Relaxed structures from a DFT study of a single Cu adatom on W(110) with Cu in a quarter of its top layer

They can include metastable forms and reference structures, such as a clean host or a free molecule. Learned potentials proposed many of the starting structures, and made any amorphous part.

A clean slab (Cu4W60), relaxed in r2SCAN+rVV10 with the first 32 atoms held:
64
Lattice="10.9521 0 0 -3.6507 10.3257 0 0 0 22.2" pbc="T T F"
W 0 0 2
W 2.738 0 2
W 5.476 0 2
W 8.214 0 2
W -0.913 2.581 2
W 1.825 2.581 2
W 4.563 2.581 2
W 7.301 2.581 2
W -1.825 5.163 2
W 0.913 5.163 2
W 3.651 5.163 2
W 6.389 5.163 2
W -2.738 7.744 2
W 0 7.744 2
W 2.738 7.744 2
W 5.476 7.744 2
W 0.913 1.291 4.236
W 3.651 1.291 4.236
W 6.389 1.291 4.236
W 9.127 1.291 4.236
W 0 3.872 4.236
W 2.738 3.872 4.236
W 5.476 3.872 4.236
W 8.214 3.872 4.236
W -0.913 6.454 4.236
W 1.825 6.454 4.236
W 4.563 6.454 4.236
W 7.301 6.454 4.236
W -1.825 9.035 4.236
W 0.913 9.035 4.236
W 3.651 9.035 4.236
W 6.389 9.035 4.236
W 2.69 0.034 6.499
W 8.166 0.034 6.499
W -0.865 2.547 6.499
W 4.611 2.547 6.499
W 1.841 2.604 6.463
W 7.317 2.604 6.463
W 3.635 5.14 6.463
W 9.111 5.14 6.463
W 0.865 5.197 6.499
W 6.341 5.197 6.499
W -2.69 7.71 6.499
W 2.786 7.71 6.499
W 0.016 7.767 6.463
W 5.492 7.767 6.463
W 1.81 10.303 6.463
W 7.285 10.303 6.463
Cu 0.913 1.291 8.6
W 3.651 1.291 8.581
Cu 6.389 1.291 8.6
W 9.127 1.291 8.581
W 0 3.872 8.581
W 2.738 3.872 8.583
W 5.476 3.872 8.581
W 8.214 3.872 8.583
Cu -0.913 6.454 8.6
W 1.825 6.454 8.581
Cu 4.563 6.454 8.6
W 7.301 6.454 8.581
W -1.825 9.035 8.581
W 0.913 9.035 8.583
W 3.651 9.035 8.581
W 6.389 9.035 8.583

A clean slab (Cu4W60), relaxed in PBEsol with the first 32 atoms held:
64
Lattice="10.9275 0 0 -3.6425 10.3025 0 0 0 22.1501" pbc="T T F"
W 0 0 1.995
W 2.732 0 1.995
W 5.464 0 1.995
W 8.196 0 1.995
W -0.911 2.576 1.995
W 1.821 2.576 1.995
W 4.553 2.576 1.995
W 7.285 2.576 1.995
W -1.821 5.151 1.995
W 0.911 5.151 1.995
W 3.642 5.151 1.995
W 6.374 5.151 1.995
W -2.732 7.727 1.995
W 0 7.727 1.995
W 2.732 7.727 1.995
W 5.464 7.727 1.995
W 0.911 1.288 4.226
W 3.643 1.288 4.226
W 6.374 1.288 4.226
W 9.106 1.288 4.226
W 0 3.863 4.226
W 2.732 3.863 4.226
W 5.464 3.863 4.226
W 8.196 3.863 4.226
W -0.911 6.439 4.226
W 1.821 6.439 4.226
W 4.553 6.439 4.226
W 7.285 6.439 4.226
W -1.821 9.015 4.226
W 0.911 9.015 4.226
W 3.643 9.015 4.226
W 6.374 9.015 4.226
W 1.837 2.598 6.447
W 7.3 2.598 6.447
W 3.627 5.129 6.447
W 9.091 5.129 6.447
W 0.016 7.749 6.447
W 5.479 7.749 6.447
W 1.806 10.281 6.447
W 7.269 10.281 6.447
W 2.686 0.032 6.478
W 8.15 0.032 6.478
W -0.865 2.543 6.478
W 4.599 2.543 6.478
W 0.865 5.184 6.478
W 6.329 5.184 6.478
W -2.686 7.694 6.478
W 2.778 7.694 6.478
Cu 0.911 1.288 8.586
W 3.643 1.288 8.555
Cu 6.374 1.288 8.586
W 9.106 1.288 8.555
W 0 3.863 8.555
W 2.732 3.863 8.565
W 5.464 3.863 8.555
W 8.196 3.863 8.565
Cu -0.911 6.439 8.586
W 1.821 6.439 8.555
Cu 4.553 6.439 8.586
W 7.285 6.439 8.555
W -1.821 9.015 8.555
W 0.911 9.015 8.565
W 3.643 9.015 8.555
W 6.374 9.015 8.565

A clean slab (Cu4W60), relaxed in RPBE with the first 32 atoms held:
64
Lattice="11.0765 0 0 -3.6922 10.443 0 0 0 22.4522" pbc="T T F"
W 0 0 2.023
W 2.769 0 2.023
W 5.538 0 2.023
W 8.307 0 2.023
W -0.923 2.611 2.023
W 1.846 2.611 2.023
W 4.615 2.611 2.023
W 7.384 2.611 2.023
W -1.846 5.222 2.023
W 0.923 5.222 2.023
W 3.692 5.222 2.023
W 6.461 5.222 2.023
W -2.769 7.832 2.023
W 0 7.832 2.023
W 2.769 7.832 2.023
W 5.538 7.832 2.023
W 0.923 1.305 4.284
W 3.692 1.305 4.284
W 6.461 1.305 4.284
W 9.23 1.305 4.284
W 0 3.916 4.284
W 2.769 3.916 4.284
W 5.538 3.916 4.284
W 8.307 3.916 4.284
W -0.923 6.527 4.284
W 1.846 6.527 4.284
W 4.615 6.527 4.284
W 7.384 6.527 4.284
W -1.846 9.138 4.284
W 0.923 9.138 4.284
W 3.692 9.138 4.284
W 6.461 9.138 4.284
W 1.861 2.632 6.54
W 7.399 2.632 6.54
W 3.677 5.201 6.54
W 9.216 5.201 6.54
W 0.015 7.853 6.54
W 5.553 7.853 6.54
W 1.831 10.422 6.54
W 7.37 10.422 6.54
W 2.721 0.034 6.568
W 8.26 0.034 6.568
W -0.875 2.577 6.568
W 4.663 2.577 6.568
W 0.875 5.255 6.568
W 6.414 5.255 6.568
W -2.721 7.799 6.568
W 2.817 7.799 6.568
W 3.692 1.305 8.668
W 9.23 1.305 8.668
W 0 3.916 8.668
W 2.769 3.916 8.681
W 5.538 3.916 8.668
W 8.307 3.916 8.681
W 1.846 6.527 8.668
W 7.384 6.527 8.668
W -1.846 9.138 8.668
W 0.923 9.138 8.681
W 3.692 9.138 8.668
W 6.461 9.138 8.681
Cu 0.923 1.305 8.764
Cu 6.461 1.305 8.764
Cu -0.923 6.527 8.764
Cu 4.615 6.527 8.764
